Relaxed structures from a DFT study of these cases:
- HfCl4 adsorbed on a full inhibitor layer of benzenethiol (bound by PhSH + NH2* → C6H5S* + NH3; 3.4 per nm²) on amorphous Si3N4 with 4.3 NH2 and 4.3 NH per nm²
- the reaction N-H* + HfCl4 → N-HfCl3* + HCl at a full inhibitor layer of benzenethiol (bound by PhSH + NH2* → C6H5S* + NH3; 3.4 per nm²) on amorphous Si3N4 with 4.3 NH2 and 4.3 NH per nm²
- the reaction [C6H5S]* + HfCl4 → Cl* + [C6H5S]HfCl3 at a full inhibitor layer of benzenethiol (bound by PhSH + NH2* → C6H5S* + NH3; 3.4 per nm²) on amorphous Si3N4 with 4.3 NH2 and 4.3 NH per nm²
- HfCl4 adsorbed on a full inhibitor layer of benzenethiol (bound by PhSH + NH2* → C6H5S* + NH3; 3.4 per nm²), less one molecule per cell, on amorphous Si3N4 with 4.3 NH2 and 4.3 NH per nm²
- the reaction N-H* + HfCl4 → N-HfCl3* + HCl at a full inhibitor layer of benzenethiol (bound by PhSH + NH2* → C6H5S* + NH3; 3.4 per nm²), less one molecule per cell, on amorphous Si3N4 with 4.3 NH2 and 4.3 NH per nm²
- the reaction [C6H5S]* + HfCl4 → Cl* + [C6H5S]HfCl3 at a full inhibitor layer of benzenethiol (bound by PhSH + NH2* → C6H5S* + NH3; 3.4 per nm²), less one molecule per cell, on amorphous Si3N4 with 4.3 NH2 and 4.3 NH per nm²

They can include metastable forms and reference structures, such as a clean host or a free molecule. Learned potentials proposed many of the starting structures, and made any amorphous part.

A slab (C24Cl4H40HfN42S4Si31), relaxed in r2SCAN+rVV10 with the first 39 atoms held:
146
Lattice="10.7284 0 0 0.5929 10.8538 0 0 0 30" pbc="T T F"
H 2.188 4.547 6
H 5.754 2.33 6.18
H 10.494 4.261 6.169
H 3.997 7.335 6.398
H 6.981 8.052 6.418
H 3.483 2.948 6.589
H 6.258 10.457 6.727
H 5.228 4.859 6.786
Si 1.007 4.577 6.898
H 1.956 8.568 7.009
H 10.335 1.802 7.178
N 3.734 6.919 7.282
Si 5.192 1.868 7.478
N 3.711 2.662 7.536
N 8.811 6.255 7.483
H 2.967 10.382 7.474
N 5.474 0.144 7.553
H 8.732 0.884 7.606
H 11.187 8.916 7.608
N 0.959 6.191 7.706
Si 7.428 7.49 7.714
N 8.138 0.096 7.828
Si 4.791 5.75 7.882
Si 2.231 7.385 7.867
N 10.335 8.554 8.019
N 1.193 3.546 8.275
Si 10.277 6.88 8.401
N 3.258 10.443 8.433
Si 10.619 2.415 8.501
N 6.178 6.616 8.522
Si 6.697 0.455 8.707
N 6.376 2.136 8.839
Si 2.889 3.427 8.774
Si 9.291 9.658 8.783
Si 8.696 4.95 8.914
N 7.897 8.588 8.904
N 9.094 3.269 8.985
N 3.942 4.813 9.137
N 2.371 7.853 9.543
Si 2.258 0.8 9.617
N 0.539 1.143 9.556
Si 3.478 9.261 9.636
Si 7.493 3.032 9.839
N 9.798 5.955 9.771
N 7.271 4.741 9.889
N 3.061 2.279 10.022
N 4.979 8.647 10.029
Si 6.64 8.92 10.038
Si 6.423 6.2 10.215
N 7.103 10.533 10.338
N 9.646 10.534 10.31
Si 3.934 5.082 10.828
N 3.404 10.561 10.81
Si 10.52 0.292 10.9
Si 1.979 7.064 11.099
N 7.028 7.591 11.096
N 5.008 6.283 11.228
N 2.32 5.337 11.303
Si 10.055 5.763 11.426
N 7.764 2.472 11.47
Si 8.426 10.331 11.502
Si 4.711 7.936 11.632
N 0.961 9.716 11.62
Si 3.638 2.447 11.654
N 4.634 3.795 11.677
N 11.109 7.088 11.667
N 10.557 4.127 11.778
N 3.039 7.992 12.138
N 4.735 1.244 12.187
N 10.48 1.396 12.259
Si 9.434 2.812 12.287
N 8.956 8.855 12.34
Si 4.365 10.693 12.251
Si 1.448 4.252 12.385
Si 10.636 8.575 12.385
Si 6.444 1.735 12.526
N 8.762 6.033 12.498
Si 7.926 7.492 12.531
H 4.869 4.12 12.612
N 5.272 9.274 12.617
N 2.216 2.699 12.653
Si 2.128 9.343 12.84
N 7.383 0.368 12.889
H 8.596 5.293 13.181
Si 1.244 1.359 13.274
N 2.933 10.814 13.33
H 5.474 9.159 13.607
H 7.881 10.664 13.726
N 9.063 3.391 13.837
N 0.855 8.724 13.844
S 1.142 5.24 14.296
S 6.094 2.868 14.363
H 8.306 3.042 14.404
H 9.816 3.782 14.392
S 6.793 7.39 14.369
H 0.955 7.887 14.408
H 3.973 1.017 15.083
S 0.405 1.61 15.263
C 2.631 5.239 15.267
H 2.79 7.389 15.261
H 9.218 8.688 15.334
C 6.058 1.429 15.416
H 2.746 3.113 15.454
C 8.077 6.869 15.49
C 4.884 0.693 15.57
C 3.17 6.463 15.676
C 3.158 4.058 15.781
H 7.162 4.961 15.835
C 9.136 7.718 15.809
H 1.386 9.652 15.807
H 8.154 1.561 15.931
C 7.229 1.01 16.053
C 7.981 5.618 16.098
C 5.481 10.383 16.33
H 4.562 9.819 16.427
C 1.338 0.741 16.512
C 4.191 6.497 16.618
C 1.862 10.204 16.608
C 4.173 4.1 16.728
C 10.091 7.31 16.733
C 7.815 10.698 16.812
H 4.601 7.452 16.927
C 6.648 9.951 16.945
C 8.939 5.221 17.024
H 10.909 7.977 16.977
H 4.557 3.17 17.132
C 4.684 5.316 17.162
H 8.744 10.341 17.246
C 9.997 6.064 17.344
H 1.91 2.557 17.51
H 8.863 4.242 17.485
H 6.661 9.03 17.516
C 1.898 1.475 17.559
C 2.362 9.561 17.735
H 2.306 8.479 17.802
H 5.47 5.343 17.908
H 10.748 5.751 18.06
C 2.393 0.823 18.682
Cl 9.536 1.669 18.845
C 2.923 10.293 18.776
Cl 5.75 1.978 19.359
H 2.811 1.406 19.494
H 3.301 9.788 19.657
Hf 7.697 0.934 20.022
Cl 8.164 9.483 20.121
Cl 8.035 1.616 22.192

A slab (C24Cl4H40HfN42S4Si31), relaxed in r2SCAN+rVV10 with the first 39 atoms held:
146
Lattice="10.7284 0 0 0.5929 10.8538 0 0 0 30" pbc="T T F"
H 2.188 4.547 6
H 5.754 2.33 6.18
H 10.494 4.261 6.169
H 3.997 7.335 6.398
H 6.981 8.052 6.418
H 3.483 2.948 6.589
H 6.258 10.457 6.727
H 5.228 4.859 6.786
Si 1.007 4.577 6.898
H 1.956 8.568 7.009
H 10.335 1.802 7.178
N 3.734 6.919 7.282
Si 5.192 1.868 7.478
N 3.711 2.662 7.536
N 8.811 6.255 7.483
H 2.967 10.382 7.474
N 5.474 0.144 7.553
H 8.732 0.884 7.606
H 11.187 8.916 7.608
N 0.959 6.191 7.706
Si 7.428 7.49 7.714
N 8.138 0.096 7.828
Si 4.791 5.75 7.882
Si 2.231 7.385 7.867
N 10.335 8.554 8.019
N 1.193 3.546 8.275
Si 10.277 6.88 8.401
N 3.258 10.443 8.433
Si 10.619 2.415 8.501
N 6.178 6.616 8.522
Si 6.697 0.455 8.707
N 6.376 2.136 8.839
Si 2.889 3.427 8.774
Si 9.291 9.658 8.783
Si 8.696 4.95 8.914
N 7.897 8.588 8.904
N 9.094 3.269 8.985
N 3.942 4.813 9.137
N 2.371 7.853 9.543
Si 2.259 0.798 9.617
N 0.54 1.141 9.553
Si 3.481 9.26 9.635
Si 7.492 3.032 9.837
N 9.798 5.956 9.771
N 7.272 4.741 9.889
N 3.062 2.277 10.019
N 4.981 8.645 10.03
Si 6.641 8.919 10.041
Si 6.425 6.2 10.216
N 7.103 10.532 10.341
N 9.643 10.532 10.311
Si 3.934 5.083 10.827
N 3.408 10.56 10.809
Si 10.519 0.289 10.895
Si 1.976 7.065 11.097
N 7.031 7.591 11.102
N 5.01 6.282 11.231
N 2.319 5.339 11.299
Si 10.054 5.764 11.426
N 7.764 2.471 11.465
Si 8.425 10.334 11.507
Si 4.709 7.936 11.633
N 0.96 9.713 11.616
Si 3.638 2.446 11.651
N 4.632 3.794 11.672
N 11.107 7.089 11.669
N 10.554 4.126 11.77
N 3.038 7.992 12.138
N 4.736 1.246 12.187
N 10.48 1.393 12.251
Si 9.434 2.808 12.273
N 8.955 8.857 12.347
Si 4.367 10.694 12.252
Si 1.447 4.248 12.374
Si 10.635 8.578 12.387
Si 6.443 1.742 12.527
N 8.761 6.032 12.5
Si 7.929 7.493 12.537
N 2.213 2.696 12.646
H 4.871 4.112 12.608
N 5.271 9.272 12.62
Si 2.128 9.347 12.836
N 7.38 0.373 12.893
H 8.592 5.287 13.177
Si 1.24 1.359 13.267
N 2.93 10.817 13.327
H 5.497 9.166 13.605
H 7.892 10.686 13.742
N 9.064 3.386 13.824
N 0.856 8.735 13.845
S 1.139 5.226 14.284
S 6.098 2.895 14.351
H 8.331 2.997 14.398
H 9.831 3.755 14.375
S 6.823 7.397 14.405
H 0.952 7.908 14.422
H 3.964 1.023 14.98
H 2.827 7.397 15.101
S 0.372 1.609 15.245
C 2.639 5.256 15.237
C 6.023 1.468 15.419
C 4.85 0.724 15.523
H 2.721 3.14 15.546
C 8.154 6.919 15.494
H 9.099 8.852 15.451
C 3.198 6.494 15.569
H 7.436 4.909 15.744
C 3.151 4.096 15.814
C 9.141 7.843 15.843
H 1.496 9.675 15.799
C 8.206 5.624 16.01
C 7.155 1.087 16.143
H 8.075 1.654 16.06
C 5.418 10.44 16.319
H 4.504 9.864 16.377
C 1.298 0.789 16.528
C 4.229 6.565 16.495
C 1.909 10.251 16.617
C 4.178 4.177 16.746
H 4.66 7.528 16.745
C 10.19 7.461 16.668
C 9.279 5.241 16.816
H 10.948 8.186 16.933
C 6.54 10.062 17.045
C 7.701 10.821 16.965
H 9.379 4.199 17.109
C 4.712 5.41 17.096
C 10.279 6.156 17.136
H 4.558 3.268 17.201
H 1.734 2.634 17.542
H 8.579 10.539 17.534
C 1.782 1.554 17.59
H 0.403 5.848 17.728
H 6.514 9.176 17.668
H 5.509 5.473 17.826
H 2.424 8.553 17.82
C 2.414 9.636 17.757
C 2.297 0.931 18.72
Cl 7.112 3.325 18.754
C 2.909 10.398 18.809
Cl 7.712 7.169 19.303
H 2.671 1.535 19.538
H 3.3 9.915 19.696
Hf 8.305 4.99 19.83
Cl 10.549 4.45 20.062
Cl 7.536 4.813 21.989

A slab (C24H40N42S4Si31), relaxed in r2SCAN+rVV10 with the first 39 atoms held:
141
Lattice="10.7284 0 0 0.5929 10.8538 0 0 0 27.5" pbc="T T F"
H 2.188 4.547 6
H 5.754 2.33 6.18
H 10.494 4.261 6.169
H 3.997 7.335 6.398
H 6.981 8.052 6.417
H 3.483 2.948 6.589
H 6.258 10.457 6.727
H 5.228 4.859 6.786
Si 1.007 4.577 6.898
H 1.956 8.568 7.009
H 10.335 1.802 7.178
N 3.734 6.919 7.282
Si 5.192 1.868 7.478
N 3.711 2.662 7.536
N 8.811 6.255 7.483
H 2.967 10.382 7.474
N 5.474 0.144 7.553
H 8.732 0.884 7.605
H 11.187 8.916 7.608
N 0.959 6.191 7.706
Si 7.428 7.49 7.714
N 8.138 0.096 7.828
Si 4.791 5.75 7.882
Si 2.231 7.385 7.867
N 10.335 8.554 8.019
N 1.193 3.546 8.275
Si 10.277 6.88 8.401
N 3.258 10.443 8.433
Si 10.619 2.415 8.501
N 6.178 6.616 8.522
Si 6.697 0.455 8.707
N 6.376 2.136 8.839
Si 2.889 3.427 8.774
Si 9.291 9.658 8.783
Si 8.696 4.95 8.914
N 7.897 8.588 8.904
N 9.094 3.269 8.985
N 3.942 4.813 9.137
N 2.371 7.853 9.543
Si 2.258 0.799 9.617
N 0.539 1.141 9.554
Si 3.48 9.26 9.634
Si 7.492 3.032 9.838
N 9.799 5.955 9.771
N 7.272 4.741 9.889
N 3.06 2.279 10.021
N 4.98 8.645 10.027
Si 6.64 8.92 10.038
Si 6.425 6.2 10.214
N 7.104 10.533 10.339
N 9.644 10.534 10.31
Si 3.934 5.082 10.827
N 3.406 10.56 10.808
Si 10.519 0.29 10.897
Si 1.979 7.062 11.098
N 7.03 7.592 11.097
N 5.01 6.282 11.228
N 2.32 5.336 11.303
Si 10.056 5.763 11.427
N 7.762 2.472 11.469
Si 8.426 10.333 11.505
Si 4.711 7.935 11.63
N 0.96 9.715 11.62
Si 3.636 2.446 11.653
N 4.632 3.794 11.674
N 11.111 7.086 11.67
N 10.557 4.127 11.779
N 3.04 7.991 12.136
N 4.734 1.244 12.184
Si 4.365 10.693 12.247
N 10.479 1.394 12.255
Si 9.433 2.811 12.283
N 8.959 8.856 12.342
Si 1.449 4.249 12.385
Si 10.638 8.575 12.388
Si 6.441 1.738 12.525
N 8.762 6.034 12.499
Si 7.929 7.494 12.529
H 4.873 4.119 12.608
N 5.271 9.274 12.613
N 2.213 2.695 12.653
Si 2.13 9.343 12.836
N 7.379 0.37 12.892
H 8.595 5.292 13.18
Si 1.24 1.355 13.271
N 2.933 10.814 13.327
H 5.505 9.169 13.596
H 7.893 10.682 13.741
N 9.059 3.386 13.833
N 0.862 8.72 13.844
S 1.159 5.222 14.306
S 6.085 2.883 14.352
H 8.295 3.037 14.39
H 9.813 3.763 14.396
S 6.802 7.407 14.372
H 0.97 7.883 14.405
H 4.016 0.933 14.981
H 2.916 7.328 15.16
S 0.377 1.58 15.256
C 2.657 5.193 15.267
C 6.053 1.462 15.431
H 9.167 8.773 15.398
C 4.91 0.671 15.531
H 2.676 3.072 15.544
C 8.097 6.906 15.491
C 3.255 6.407 15.619
C 3.131 4.011 15.831
H 7.245 4.96 15.779
C 9.122 7.785 15.84
H 1.47 9.628 15.756
H 8.094 1.731 16.081
C 8.042 5.636 16.063
C 7.195 1.131 16.165
C 5.519 10.388 16.329
H 4.628 9.776 16.383
C 1.31 0.723 16.513
C 4.282 6.433 16.554
C 1.911 10.183 16.573
C 4.149 4.046 16.776
H 4.742 7.38 16.816
C 10.092 7.381 16.751
C 7.193 0.004 16.979
C 9.014 5.244 16.976
H 10.885 8.068 17.018
C 6.656 10.051 17.053
H 4.492 3.118 17.219
C 4.72 5.256 17.15
C 10.042 6.113 17.32
H 8.972 4.25 17.408
H 8.68 10.602 17.536
C 1.82 1.459 17.584
H 1.783 2.541 17.558
H 2.437 8.454 17.724
H 6.669 9.157 17.667
C 2.436 9.538 17.687
H 5.512 5.282 17.889
H 10.808 5.804 18.022
C 2.353 0.806 18.689
C 2.958 10.272 18.746
H 2.748 1.389 19.513
H 3.367 9.765 19.612

A slab (C24H40N42S4Si31), relaxed in r2SCAN+rVV10 with the first 39 atoms held:
141
Lattice="10.7284 0 0 0.5929 10.8538 0 0 0 27.5" pbc="T T F"
H 2.188 4.547 6
H 5.754 2.33 6.18
H 10.494 4.261 6.169
H 3.997 7.335 6.398
H 6.981 8.052 6.417
H 3.483 2.948 6.589
H 6.258 10.457 6.727
H 5.228 4.859 6.786
Si 1.007 4.577 6.898
H 1.956 8.568 7.009
H 10.335 1.802 7.178
N 3.734 6.919 7.282
Si 5.192 1.868 7.478
N 3.711 2.662 7.536
N 8.811 6.255 7.483
H 2.967 10.382 7.474
N 5.474 0.144 7.553
H 8.732 0.884 7.605
H 11.187 8.916 7.608
N 0.959 6.191 7.706
Si 7.428 7.49 7.714
N 8.138 0.096 7.828
Si 4.791 5.75 7.882
Si 2.231 7.385 7.867
N 10.335 8.554 8.019
N 1.193 3.546 8.275
Si 10.277 6.88 8.401
N 3.258 10.443 8.433
Si 10.619 2.415 8.501
N 6.178 6.616 8.522
Si 6.697 0.455 8.707
N 6.376 2.136 8.839
Si 2.889 3.427 8.774
Si 9.291 9.658 8.783
Si 8.696 4.95 8.914
N 7.897 8.588 8.904
N 9.094 3.269 8.985
N 3.942 4.813 9.137
N 2.371 7.853 9.543
Si 2.258 0.799 9.616
N 0.54 1.142 9.554
Si 3.48 9.26 9.634
Si 7.491 3.032 9.839
N 9.799 5.956 9.771
N 7.272 4.741 9.889
N 3.061 2.279 10.021
N 4.981 8.645 10.026
Si 6.64 8.921 10.038
Si 6.425 6.2 10.215
N 7.105 10.533 10.34
N 9.644 10.535 10.31
Si 3.934 5.081 10.828
N 3.406 10.559 10.807
Si 10.519 0.291 10.897
Si 1.98 7.063 11.098
N 7.028 7.593 11.098
N 5.01 6.281 11.229
N 2.321 5.337 11.306
Si 10.057 5.763 11.426
N 7.759 2.471 11.468
Si 8.426 10.335 11.506
Si 4.714 7.935 11.629
N 0.961 9.716 11.62
Si 3.635 2.446 11.654
N 4.632 3.794 11.678
N 11.112 7.086 11.672
N 10.556 4.126 11.774
N 3.043 7.992 12.135
N 4.734 1.243 12.179
Si 4.367 10.693 12.246
N 10.476 1.396 12.253
Si 9.43 2.812 12.279
N 8.961 8.858 12.34
Si 1.446 4.247 12.384
Si 10.639 8.576 12.389
Si 6.436 1.738 12.528
N 8.764 6.036 12.498
Si 7.933 7.497 12.528
H 4.862 4.124 12.613
N 5.273 9.275 12.611
N 2.211 2.694 12.651
Si 2.133 9.344 12.833
N 7.376 0.371 12.894
H 8.596 5.293 13.177
Si 1.241 1.354 13.268
N 2.937 10.815 13.325
H 5.514 9.171 13.593
H 7.895 10.683 13.744
N 9.044 3.393 13.823
N 0.866 8.725 13.844
S 1.152 5.212 14.308
S 6.058 2.88 14.358
H 8.253 3.071 14.36
H 9.792 3.754 14.402
S 6.812 7.417 14.373
H 0.969 7.894 14.417
H 3.018 7.284 15.035
H 4.115 0.82 15.095
S 0.362 1.565 15.244
C 2.656 5.174 15.261
H 9.151 8.807 15.391
C 6.133 1.484 15.468
C 3.313 6.374 15.545
C 8.112 6.927 15.49
C 5.042 0.629 15.624
H 2.581 3.07 15.635
H 1.679 9.635 15.692
H 7.291 4.966 15.782
C 9.124 7.821 15.837
C 3.079 3.998 15.878
H 8.167 1.897 16.056
C 8.076 5.657 16.065
C 7.311 1.246 16.181
C 1.308 0.742 16.511
C 4.345 6.396 16.476
C 2.042 10.208 16.534
C 5.744 10.377 16.461
H 4.896 9.714 16.565
H 4.853 7.33 16.686
C 10.099 7.438 16.75
C 4.107 4.029 16.811
C 7.402 0.149 17.028
C 9.052 5.286 16.983
H 10.884 8.139 17.012
C 4.733 5.229 17.124
C 6.92 10.132 17.161
H 4.412 3.108 17.294
C 10.066 6.173 17.326
H 9.025 4.293 17.42
C 1.704 1.49 17.622
H 1.56 2.563 17.624
C 2.587 9.583 17.648
H 8.92 10.821 17.565
H 2.688 8.502 17.657
H 7.001 9.264 17.805
H 5.531 5.256 17.857
H 10.834 5.878 18.031
C 2.256 0.857 18.729
C 2.998 10.33 18.747
H 2.559 1.448 19.584
H 3.421 9.838 19.614

A slab (C24Cl4H40HfN42S4Si31), relaxed in r2SCAN+rVV10 with the first 39 atoms held:
146
Lattice="10.7284 0 0 0.5929 10.8538 0 0 0 30" pbc="T T F"
H 2.188 4.547 6
H 5.754 2.33 6.18
H 10.494 4.261 6.169
H 3.997 7.335 6.398
H 6.981 8.052 6.417
H 3.483 2.948 6.589
H 6.258 10.457 6.727
H 5.228 4.859 6.786
Si 1.007 4.577 6.898
H 1.956 8.568 7.009
H 10.335 1.802 7.178
N 3.734 6.919 7.282
Si 5.192 1.868 7.478
N 3.711 2.662 7.536
N 8.811 6.255 7.483
H 2.967 10.382 7.474
N 5.474 0.144 7.553
H 8.732 0.884 7.606
H 11.187 8.916 7.608
N 0.959 6.191 7.706
Si 7.428 7.49 7.714
N 8.138 0.096 7.828
Si 4.791 5.75 7.882
Si 2.231 7.385 7.867
N 10.335 8.554 8.019
N 1.193 3.546 8.275
Si 10.277 6.88 8.401
N 3.258 10.443 8.433
Si 10.619 2.415 8.501
N 6.178 6.616 8.522
Si 6.697 0.455 8.707
N 6.376 2.136 8.839
Si 2.889 3.427 8.774
Si 9.291 9.658 8.783
Si 8.696 4.95 8.914
N 7.897 8.588 8.904
N 9.094 3.269 8.985
N 3.942 4.813 9.137
N 2.371 7.853 9.543
Si 2.241 0.794 9.612
N 0.519 1.138 9.578
Si 3.477 9.265 9.636
Si 7.493 3.035 9.846
N 9.834 5.935 9.782
N 7.265 4.742 9.871
N 3.078 2.256 9.982
N 4.974 8.653 10.023
Si 6.635 8.922 10.038
Si 6.43 6.207 10.216
N 7.106 10.53 10.348
N 9.636 10.475 10.342
Si 3.936 5.11 10.813
N 3.377 10.562 10.809
Si 10.506 0.254 10.924
Si 1.956 7.093 11.096
N 7.045 7.6 11.089
N 2.3 5.361 11.25
N 5.005 6.307 11.22
N 7.774 2.484 11.48
Si 10.054 5.747 11.453
Si 8.406 10.276 11.542
Si 3.68 2.447 11.586
N 4.641 3.812 11.626
Si 4.694 7.955 11.636
N 0.931 9.679 11.671
N 11.112 7.058 11.771
N 10.591 4.141 11.916
N 3.02 8.01 12.131
N 4.743 1.246 12.152
Si 4.355 10.708 12.24
N 10.478 1.362 12.297
Si 9.428 2.782 12.339
Si 1.522 4.24 12.341
N 8.668 5.942 12.404
N 8.939 8.804 12.445
Si 6.44 1.723 12.531
N 2.235 2.688 12.527
Si 10.626 8.547 12.484
H 4.882 4.108 12.571
Si 7.889 7.426 12.555
N 5.258 9.301 12.593
N 7.329 0.331 12.892
Si 2.135 9.361 12.872
Si 1.279 1.402 13.228
H 8.568 5.258 13.153
N 2.919 10.839 13.317
H 5.45 9.134 13.577
H 8.136 10.825 13.815
N 9.031 3.297 13.9
N 0.898 8.719 13.955
S 2.56 5.427 14.134
S 6.459 7.055 14.148
S 6.056 2.984 14.264
H 8.32 2.839 14.447
H 9.835 3.547 14.462
H 10.535 9.794 14.875
H 3.906 1.086 15.026
S 1.218 2.396 15.123
Cl 10.142 6.174 15.079
Hf 1.43 7.399 15.41
H 4.959 5.107 15.514
C 5.835 1.847 15.62
Cl 3.633 8.339 15.624
Cl 9.596 10.458 15.56
C 4.684 1.078 15.778
H 7.312 4.87 15.776
C 7.162 7.009 15.78
C 2.846 4.959 15.851
H 7.079 9.135 16.07
C 4.186 4.922 16.247
C 7.44 5.774 16.36
H 7.71 2.444 16.499
H 0.805 4.81 16.526
C 7.327 8.18 16.513
C 0.449 1.751 16.58
C 6.808 1.855 16.621
H 9.871 3.459 16.744
H 2.223 10.819 16.692
C 1.844 4.793 16.811
C 4.522 0.325 16.936
H 4.233 10.567 17.054
C 0.936 0.612 17.214
C 10.249 2.566 17.231
C 4.508 4.663 17.568
Cl 0.802 7.991 17.611
C 7.908 5.717 17.665
C 6.631 1.106 17.776
C 7.822 8.114 17.808
C 5.483 0.343 17.938
H 5.549 4.625 17.858
C 2.181 4.55 18.139
H 8.126 4.753 18.112
C 8.113 6.886 18.388
H 7.993 9.032 18.356
C 0.525 0.311 18.503
H 7.405 1.11 18.534
C 9.84 2.254 18.521
C 3.509 4.467 18.517
H 5.93 10.606 18.834
H 1.387 4.411 18.863
H 9.131 2.898 19.029
H 1.505 10.278 18.987
C 10.35 1.134 19.165
H 8.507 6.841 19.396
H 3.773 4.262 19.547
H 10.044 0.901 20.178

A slab (C24Cl3H39HfN42S4Si31), relaxed in r2SCAN+rVV10 with the first 39 atoms held:
144
Lattice="10.7284 0 0 0.5929 10.8538 0 0 0 30" pbc="T T F"
H 2.188 4.547 6
H 5.754 2.33 6.18
H 10.494 4.261 6.169
H 3.997 7.335 6.398
H 6.981 8.052 6.417
H 3.483 2.948 6.589
H 6.258 10.457 6.727
H 5.228 4.859 6.786
Si 1.007 4.577 6.898
H 1.956 8.568 7.009
H 10.335 1.802 7.178
N 3.734 6.919 7.282
Si 5.192 1.868 7.478
N 3.711 2.662 7.536
N 8.811 6.255 7.483
H 2.967 10.382 7.474
N 5.474 0.144 7.553
H 8.732 0.884 7.606
H 11.187 8.916 7.608
N 0.959 6.191 7.706
Si 7.428 7.49 7.714
N 8.138 0.096 7.828
Si 4.791 5.75 7.882
Si 2.231 7.385 7.867
N 10.335 8.554 8.019
N 1.193 3.546 8.275
Si 10.277 6.88 8.401
N 3.258 10.443 8.433
Si 10.619 2.415 8.501
N 6.178 6.616 8.522
Si 6.697 0.455 8.707
N 6.376 2.136 8.839
Si 2.889 3.427 8.774
Si 9.291 9.658 8.783
Si 8.696 4.95 8.914
N 7.897 8.588 8.904
N 9.094 3.269 8.985
N 3.942 4.813 9.137
N 2.371 7.853 9.543
Si 2.241 0.794 9.612
N 0.517 1.132 9.572
Si 3.477 9.266 9.641
Si 7.491 3.034 9.842
N 9.836 5.934 9.777
N 7.266 4.741 9.873
N 3.068 2.261 9.992
N 4.976 8.657 10.033
Si 6.636 8.921 10.036
Si 6.43 6.207 10.213
N 9.635 10.467 10.341
N 7.106 10.529 10.353
Si 3.935 5.113 10.816
N 3.381 10.567 10.811
Si 10.505 0.247 10.918
Si 1.954 7.1 11.1
N 7.054 7.596 11.074
N 5.011 6.307 11.226
N 2.3 5.365 11.257
Si 10.064 5.752 11.445
N 7.77 2.47 11.47
Si 8.41 10.281 11.543
Si 3.676 2.445 11.597
N 4.632 3.812 11.628
Si 4.696 7.959 11.646
N 0.924 9.681 11.685
N 11.106 7.07 11.768
N 10.6 4.142 11.897
N 3.023 8.015 12.13
N 4.744 1.25 12.176
N 10.461 1.368 12.274
Si 9.425 2.793 12.319
Si 1.523 4.24 12.348
Si 4.346 10.711 12.254
N 8.687 5.951 12.401
Si 6.448 1.732 12.535
Si 7.89 7.424 12.538
Si 10.621 8.553 12.516
N 8.925 8.813 12.469
N 2.236 2.683 12.561
H 4.91 4.093 12.567
N 5.258 9.303 12.617
N 7.382 0.363 12.907
Si 2.126 9.353 12.888
H 8.566 5.257 13.138
Si 1.243 1.396 13.215
N 2.9 10.844 13.315
H 5.341 9.111 13.612
H 7.942 10.717 13.783
N 9.019 3.358 13.854
N 0.909 8.689 13.957
S 2.526 5.416 14.15
S 6.472 6.964 14.115
S 6.122 2.982 14.282
H 8.316 2.947 14.447
H 9.793 3.735 14.381
H 3.572 1.688 14.76
S 1.009 2.337 15.125
Cl 10.116 6.172 15.195
Hf 1.432 7.409 15.409
H 7.413 9.43 15.411
C 5.563 1.827 15.517
H 4.945 5.082 15.481
C 4.243 1.404 15.553
Cl 3.651 8.319 15.598
C 7.182 7.311 15.7
C 2.843 4.889 15.846
C 7.555 8.594 16.086
C 4.189 4.849 16.218
H 7.07 5.248 16.264
C 10.617 1.773 16.376
H 7.453 1.86 16.548
H 0.817 4.716 16.547
H 1.13 10.574 16.464
H 2.749 0.334 16.642
C 3.779 0.665 16.632
C 6.424 1.522 16.572
H 9.768 3.753 16.567
C 7.317 6.25 16.594
C 1.859 4.666 16.811
C 10.684 0.5 16.94
C 9.855 2.765 17.005
C 8.104 8.8 17.343
C 4.535 4.516 17.518
H 8.436 9.791 17.617
C 4.622 0.38 17.698
C 5.939 0.822 17.669
Cl 0.968 7.939 17.683
H 5.581 4.464 17.793
C 7.819 6.475 17.867
C 10.043 0.248 18.147
C 2.217 4.346 18.115
C 9.23 2.504 18.218
C 8.23 7.748 18.24
H 6.602 0.619 18.501
C 3.554 4.251 18.466
H 4.846 10.666 18.544
H 7.922 5.647 18.559
H 10.719 10.115 18.581
H 8.658 3.289 18.701
C 9.336 1.249 18.802
H 1.437 4.164 18.843
H 8.664 7.917 19.218
H 3.835 3.983 19.477
H 8.871 1.049 19.76
